Relaxed point defects in Te4InMg2Na (I-42m)

Each is one defect in a periodic cell, named by the atoms that it adds and removes. Nearby atoms may have rearranged, and its site needn't be the most stable one. Unless it was free, the lattice is the bulk crystal's, which may come from another functional.

One Na vacancy (In12Mg24Na11Te48, charge -1), relaxed in r2SCAN+rVV10:
95
Lattice="10.0858 10.0858 6.2575 10.0858 -10.0858 -6.2575 -6.7239 6.7239 -12.5151" pbc="T T T"
Te 4.946 -1.771 -17.107
Mg 3.316 -0.075 -15.559
Te 5.132 1.581 -14.175
Te -1.56 1.566 -14.149
Te 4.972 -4.973 -13.977
Te 1.753 -1.747 -13.972
In 6.651 -6.647 -12.557
In 0.079 -0.073 -12.548
In 6.642 -0.075 -12.474
Na -3.344 3.351 -12.512
Na 3.382 3.36 -12.507
Na 10.073 3.361 -12.474
In -0.028 6.722 -12.494
In 13.434 6.726 -12.492
Te 4.968 -1.752 -11.054
Te 8.308 -5.125 -10.87
Te 1.593 1.591 -10.861
Te 8.28 1.555 -10.876
Te 5.152 5.153 -10.86
Te 1.588 8.324 -10.862
Te -1.623 5.145 -10.826
Te 11.853 5.128 -10.848
Te 8.357 8.317 -10.829
Mg 6.647 -3.322 -9.477
Mg 3.403 -0.071 -9.478
Mg 10.074 0.017 -9.374
Mg -0.007 3.349 -9.393
Mg 6.749 3.363 -9.385
Mg 3.367 6.733 -9.381
Mg -0.018 10.08 -9.367
Mg 6.74 10.09 -9.379
Mg 13.491 3.439 -9.298
Mg -3.447 6.685 -9.301
Mg 10.167 6.766 -9.297
Te 4.955 1.746 -7.954
Te 4.961 -4.955 -7.921
Te 1.77 -1.76 -7.919
Te 8.467 -1.787 -7.938
Te -1.801 1.802 -7.897
Te 11.677 1.779 -7.916
Te 1.771 4.953 -7.916
Te 8.508 4.953 -7.916
Te -1.791 8.496 -7.914
Te 4.954 8.51 -7.889
Te 1.759 11.687 -7.899
Na 6.721 -6.716 -6.278
In 3.368 -3.357 -6.283
In 10.05 -3.379 -6.264
Na 6.745 0.02 -6.268
Na 13.449 0.008 -6.27
In 3.371 3.334 -6.287
Na -0.003 6.735 -6.268
Na 6.743 6.722 -6.256
In 10.169 3.441 -6.226
In 3.365 10.116 -6.228
Te 11.836 5.109 -4.789
Te 8.496 -4.986 -4.579
Te 4.963 -1.765 -4.611
Te 11.66 -1.773 -4.622
Te 1.764 1.767 -4.616
Te 8.535 1.801 -4.62
Te 15.213 1.785 -4.609
Te 4.949 4.941 -4.618
Te 1.766 8.503 -4.597
Te 8.507 8.495 -4.599
Te 4.952 11.709 -4.567
Mg 13.409 3.438 -3.208
Mg 10.167 6.689 -3.212
Mg 6.727 -3.372 -3.125
Mg 13.434 -3.368 -3.129
Mg 3.358 -0.001 -3.131
Mg 10.088 0.011 -3.122
Mg 16.79 0.013 -3.144
Mg -0.017 3.369 -3.146
Mg 6.739 3.361 -3.135
Mg 3.357 6.719 -3.132
Mg 6.741 10.087 -3.134
Te 15.042 -1.599 -1.653
Te 11.88 1.617 -1.67
Te 18.578 1.587 -1.662
Te 1.587 5.125 -1.654
Te 8.347 5.142 -1.686
Te 5.135 8.311 -1.66
Te 1.589 -1.59 -1.641
Te 8.31 -1.587 -1.634
Te 5.123 1.606 -1.65
In 13.478 0.028 0.004
Na 3.34 3.355 0.021
Na 10.093 3.368 -0.01
In 6.743 6.718 -0.018
Na 10.077 10.086 -0.03
Te 5.14 5.135 1.643
Te 8.313 8.32 1.65
Te 11.863 5.139 1.656
Mg 10.081 6.728 3.132
